Relaxed structures: P-3m1 ZrTe2(0001) on P63/mmc Ti3Al(0001)

9 cells of ZrTe2(0001) on 4 of Ti3Al(0001), with [1-210] along [11-20]; the film is strained by −4.0% and −4.0% in the plane and +3.4% along its normal. The learned potential PET-MAD placed the film on the substrate, for up to three pairs of terminations. DFT then relaxed up to 6 Å on each side of the interface, with the rest of the substrate held and the rest of the film rigid, and the same atoms of each slab alone.

The strained slab of P-3m1 ZrTe2(0001) alone (36 Te and 18 Zr atoms), relaxed in r2SCAN+rVV10:
54
Lattice="11.4809 0 0 -5.7405 9.9428 0 0 0 24" pbc="T T F"
Te -0.037 1.084 6.664
Te 3.79 1.085 6.665
Te 7.617 1.084 6.665
Te -1.951 4.398 6.665
Te 1.876 4.398 6.665
Te 5.703 4.398 6.665
Te -3.863 7.713 6.665
Te -0.037 7.713 6.664
Te 3.791 7.713 6.664
Zr -0.039 3.283 8.518
Zr 3.789 3.285 8.518
Zr 7.616 3.287 8.518
Zr -1.953 6.6 8.518
Zr 1.872 6.597 8.518
Zr 5.7 6.599 8.518
Zr -3.864 9.914 8.518
Zr -0.036 9.915 8.518
Zr 3.789 9.911 8.518
Te 1.876 2.192 10.368
Te 5.703 2.192 10.368
Te 9.53 2.192 10.368
Te -0.038 5.507 10.368
Te 3.789 5.507 10.367
Te 7.617 5.506 10.367
Te -1.951 8.821 10.368
Te 1.876 8.821 10.367
Te 5.702 8.82 10.368
Te -0.036 1.089 13.637
Te 3.791 1.089 13.637
Te 7.618 1.089 13.637
Te -1.95 4.403 13.637
Te 1.877 4.403 13.637
Te 5.704 4.403 13.637
Te -3.863 7.717 13.637
Te -0.036 7.717 13.637
Te 3.791 7.717 13.637
Zr -0.028 3.292 15.485
Zr 3.799 3.292 15.485
Zr 7.626 3.292 15.485
Zr -1.941 6.606 15.485
Zr 1.886 6.606 15.485
Zr 5.713 6.606 15.485
Zr -3.855 9.92 15.485
Zr -0.028 9.92 15.485
Zr 3.799 9.92 15.485
Te 1.88 2.197 17.336
Te 5.707 2.197 17.336
Te 9.534 2.197 17.336
Te -0.033 5.511 17.336
Te 3.794 5.511 17.336
Te 7.621 5.511 17.336
Te -1.947 8.825 17.336
Te 1.88 8.825 17.336
Te 5.707 8.825 17.336
